Relaxed structures from a DFT study of CH3NC(CH3)N adsorbed on Cu(111)

They can include metastable forms and reference structures, such as a clean host or a free molecule. Learned potentials proposed many of the starting structures, and made any amorphous part.

A slab (C3Cu64H6N2), relaxed in rev-vdW-DF2 with the first 32 atoms held:
75
Lattice="10.2041 0 0 -5.102 8.837 0 0 0 22.5" pbc="T T F"
Cu 1.276 0.736 6
Cu 3.826 0.736 6
Cu 6.378 0.736 6
Cu 8.929 0.736 6
Cu 0 2.946 6
Cu 2.551 2.946 6
Cu 5.102 2.946 6
Cu 7.653 2.946 6
Cu -1.276 5.155 6
Cu 1.275 5.155 6
Cu 3.826 5.155 6
Cu 6.378 5.155 6
Cu -2.551 7.364 6
Cu 0 7.364 6
Cu 2.551 7.364 6
Cu 5.102 7.364 6
Cu 0 0 8.083
Cu 2.551 0 8.083
Cu 5.102 0 8.083
Cu 7.653 0 8.083
Cu -1.276 2.209 8.083
Cu 1.275 2.209 8.083
Cu 3.826 2.209 8.083
Cu 6.378 2.209 8.083
Cu -2.551 4.418 8.083
Cu 0 4.418 8.083
Cu 2.551 4.418 8.083
Cu 5.102 4.418 8.083
Cu -3.827 6.628 8.083
Cu -1.276 6.628 8.083
Cu 1.276 6.628 8.083
Cu 3.826 6.628 8.083
Cu -0.022 1.488 10.14
Cu 5.078 1.494 10.141
Cu 7.628 1.504 10.127
Cu -1.304 3.71 10.135
Cu 6.355 3.708 10.133
Cu -0.025 5.898 10.14
Cu 2.526 5.903 10.147
Cu 5.078 5.899 10.142
Cu -3.839 8.101 10.149
Cu -1.308 8.105 10.145
Cu 1.252 8.119 10.14
Cu 3.805 8.116 10.143
Cu 2.526 1.497 10.159
Cu 1.279 3.679 10.192
Cu 3.778 3.682 10.194
Cu -2.579 5.945 10.206
Cu 1.148 0.755 12.158
Cu 3.888 0.78 12.151
Cu 6.373 0.762 12.184
Cu 8.867 0.762 12.188
Cu -0.071 2.986 12.193
Cu 5.112 2.993 12.196
Cu 7.623 2.975 12.21
Cu -1.305 5.179 12.216
Cu 1.243 5.182 12.205
Cu 3.795 5.184 12.205
Cu 6.344 5.177 12.213
Cu 0.005 7.359 12.18
Cu 2.518 7.385 12.216
Cu 5.032 7.354 12.187
Cu 2.527 2.982 12.42
Cu -2.593 7.34 12.431
N 2.541 0.177 13.419
N 2.471 2.317 14.312
C 2.449 0.998 14.492
H 2.454 4.244 15.107
C 2.372 3.207 15.459
H -2.79 8.136 15.79
C 2.318 0.391 15.863
H 1.404 3.1 15.982
H 3.18 3.031 16.192
H 1.388 0.728 16.348
H 3.152 0.707 16.509

A slab (C3Cu64H6N2), relaxed in rev-vdW-DF2 with the first 32 atoms held:
75
Lattice="10.2041 0 0 -5.102 8.837 0 0 0 22.5" pbc="T T F"
Cu 1.276 0.736 6
Cu 3.826 0.736 6
Cu 6.378 0.736 6
Cu 8.929 0.736 6
Cu 0 2.946 6
Cu 2.551 2.946 6
Cu 5.102 2.946 6
Cu 7.653 2.946 6
Cu -1.276 5.155 6
Cu 1.275 5.155 6
Cu 3.826 5.155 6
Cu 6.378 5.155 6
Cu -2.551 7.364 6
Cu 0 7.364 6
Cu 2.551 7.364 6
Cu 5.102 7.364 6
Cu 0 0 8.083
Cu 2.551 0 8.083
Cu 5.102 0 8.083
Cu 7.653 0 8.083
Cu -1.276 2.209 8.083
Cu 1.275 2.209 8.083
Cu 3.826 2.209 8.083
Cu 6.378 2.209 8.083
Cu -2.551 4.418 8.083
Cu 0 4.418 8.083
Cu 2.551 4.418 8.083
Cu 5.102 4.418 8.083
Cu -3.827 6.628 8.083
Cu -1.276 6.628 8.083
Cu 1.276 6.628 8.083
Cu 3.826 6.628 8.083
Cu -0.022 1.488 10.14
Cu 5.078 1.493 10.141
Cu 7.628 1.504 10.127
Cu -1.304 3.71 10.135
Cu 6.355 3.708 10.133
Cu -0.025 5.898 10.139
Cu 2.525 5.903 10.147
Cu 5.078 5.899 10.142
Cu -1.309 8.104 10.144
Cu 1.252 8.119 10.14
Cu 3.805 8.116 10.143
Cu 2.526 1.497 10.159
Cu 1.278 3.679 10.192
Cu 3.777 3.682 10.194
Cu -2.579 5.945 10.206
Cu -3.839 8.102 10.15
Cu 3.888 0.773 12.147
Cu 1.147 0.76 12.16
Cu 6.373 0.761 12.184
Cu 8.867 0.762 12.188
Cu -0.072 2.986 12.194
Cu 5.111 2.991 12.194
Cu 7.622 2.975 12.21
Cu -1.305 5.178 12.216
Cu 1.243 5.182 12.206
Cu 3.794 5.183 12.205
Cu 6.344 5.177 12.213
Cu 0.006 7.359 12.18
Cu 2.519 7.385 12.216
Cu 5.033 7.354 12.186
Cu 2.524 2.981 12.42
Cu -2.587 7.339 12.431
N 2.528 0.178 13.418
N 2.519 2.316 14.313
C 2.524 0.998 14.495
H 2.492 4.245 15.105
C 2.521 3.208 15.464
H -2.562 8.136 15.799
C 2.531 0.391 15.872
H 1.642 3.047 16.114
H 3.43 3.086 16.079
H 1.645 0.71 16.442
H 3.416 0.725 16.437

A slab (C3Cu64H6N2), relaxed in rev-vdW-DF2 with the first 32 atoms held:
75
Lattice="10.2041 0 0 -5.102 8.837 0 0 0 22.5" pbc="T T F"
Cu 1.276 0.736 6
Cu 3.826 0.736 6
Cu 6.378 0.736 6
Cu 8.929 0.736 6
Cu 0 2.946 6
Cu 2.551 2.946 6
Cu 5.102 2.946 6
Cu 7.653 2.946 6
Cu -1.276 5.155 6
Cu 1.275 5.155 6
Cu 3.826 5.155 6
Cu 6.378 5.155 6
Cu -2.551 7.364 6
Cu 0 7.364 6
Cu 2.551 7.364 6
Cu 5.102 7.364 6
Cu 0 0 8.083
Cu 2.551 0 8.083
Cu 5.102 0 8.083
Cu 7.653 0 8.083
Cu -1.276 2.209 8.083
Cu 1.275 2.209 8.083
Cu 3.826 2.209 8.083
Cu 6.378 2.209 8.083
Cu -2.551 4.418 8.083
Cu 0 4.418 8.083
Cu 2.551 4.418 8.083
Cu 5.102 4.418 8.083
Cu -3.827 6.628 8.083
Cu -1.276 6.628 8.083
Cu 1.276 6.628 8.083
Cu 3.826 6.628 8.083
Cu -0.025 1.496 10.138
Cu 2.531 1.483 10.132
Cu -1.303 3.697 10.148
Cu 1.258 3.691 10.13
Cu 3.808 3.693 10.133
Cu 6.348 3.7 10.143
Cu -0.027 5.905 10.147
Cu 2.52 5.898 10.134
Cu -1.307 8.117 10.142
Cu 3.809 8.112 10.128
Cu 5.113 1.466 10.196
Cu 7.617 1.477 10.175
Cu -2.578 5.907 10.152
Cu 5.072 5.937 10.192
Cu -3.883 8.104 10.194
Cu 1.255 8.127 10.173
Cu 3.786 0.749 12.204
Cu 1.289 0.782 12.189
Cu 8.957 0.815 12.165
Cu -0.022 2.988 12.187
Cu 2.524 2.961 12.204
Cu 5.071 2.974 12.206
Cu 7.619 2.997 12.191
Cu 3.794 5.117 12.191
Cu -1.309 5.176 12.225
Cu 1.229 5.152 12.185
Cu 6.352 5.178 12.221
Cu 2.512 7.293 12.151
Cu -2.585 7.376 12.221
Cu -0.06 7.368 12.185
Cu 6.328 0.768 12.419
Cu 5.096 7.361 12.453
N 3.651 8.219 13.459
N 6.844 0.385 14.322
C 2.858 8.526 14.514
H 5.187 1.378 15.11
C 5.988 0.712 15.454
H 4.182 7.458 15.816
C 3.267 8.055 15.885
H 0.413 8.646 15.884
H 6.541 1.226 16.259
H 2.469 7.451 16.344
H 8.549 0.077 16.551

A slab (C3Cu64H6N2), relaxed in rev-vdW-DF2 with the first 32 atoms held:
75
Lattice="10.2041 0 0 -5.102 8.837 0 0 0 22.5" pbc="T T F"
Cu 1.276 0.736 6
Cu 3.826 0.736 6
Cu 6.378 0.736 6
Cu 8.929 0.736 6
Cu 0 2.946 6
Cu 2.551 2.946 6
Cu 5.102 2.946 6
Cu 7.653 2.946 6
Cu -1.276 5.155 6
Cu 1.275 5.155 6
Cu 3.826 5.155 6
Cu 6.378 5.155 6
Cu -2.551 7.364 6
Cu 0 7.364 6
Cu 2.551 7.364 6
Cu 5.102 7.364 6
Cu 0 0 8.083
Cu 2.551 0 8.083
Cu 5.102 0 8.083
Cu 7.653 0 8.083
Cu -1.276 2.209 8.083
Cu 1.275 2.209 8.083
Cu 3.826 2.209 8.083
Cu 6.378 2.209 8.083
Cu -2.551 4.418 8.083
Cu 0 4.418 8.083
Cu 2.551 4.418 8.083
Cu 5.102 4.418 8.083
Cu -3.827 6.628 8.083
Cu -1.276 6.628 8.083
Cu 1.276 6.628 8.083
Cu 3.826 6.628 8.083
Cu -0.026 1.49 10.147
Cu 2.534 1.484 10.13
Cu 5.083 1.485 10.132
Cu 7.623 1.491 10.142
Cu 1.248 3.698 10.148
Cu 3.794 3.692 10.137
Cu -0.031 5.908 10.143
Cu 5.083 5.901 10.128
Cu -3.849 8.124 10.134
Cu -1.295 8.111 10.132
Cu -1.303 3.698 10.152
Cu 6.346 3.729 10.194
Cu -2.606 5.895 10.193
Cu 2.529 5.92 10.174
Cu 1.286 8.094 10.196
Cu 3.793 8.105 10.173
Cu 1.254 0.778 12.185
Cu 3.8 0.752 12.203
Cu 6.346 0.766 12.204
Cu 8.895 0.787 12.186
Cu 2.503 2.943 12.187
Cu 5.069 2.911 12.189
Cu -0.035 2.965 12.225
Cu 7.626 2.97 12.221
Cu 3.775 5.091 12.163
Cu -1.308 5.166 12.221
Cu 1.214 5.159 12.191
Cu -2.535 7.411 12.19
Cu -0.041 7.377 12.205
Cu 5.143 7.435 12.152
Cu 2.499 7.392 12.419
Cu 6.376 5.161 12.454
N 4.912 5.989 13.459
N 3.079 7.124 14.323
C 4.234 6.497 14.516
H 1.392 8.071 15.102
C 2.351 7.675 15.457
H 5.79 5.831 15.831
C 4.822 6.339 15.894
H 2.904 8.504 15.936
H 2.143 6.911 16.227
H 4.956 7.321 16.375
H 4.148 5.752 16.538
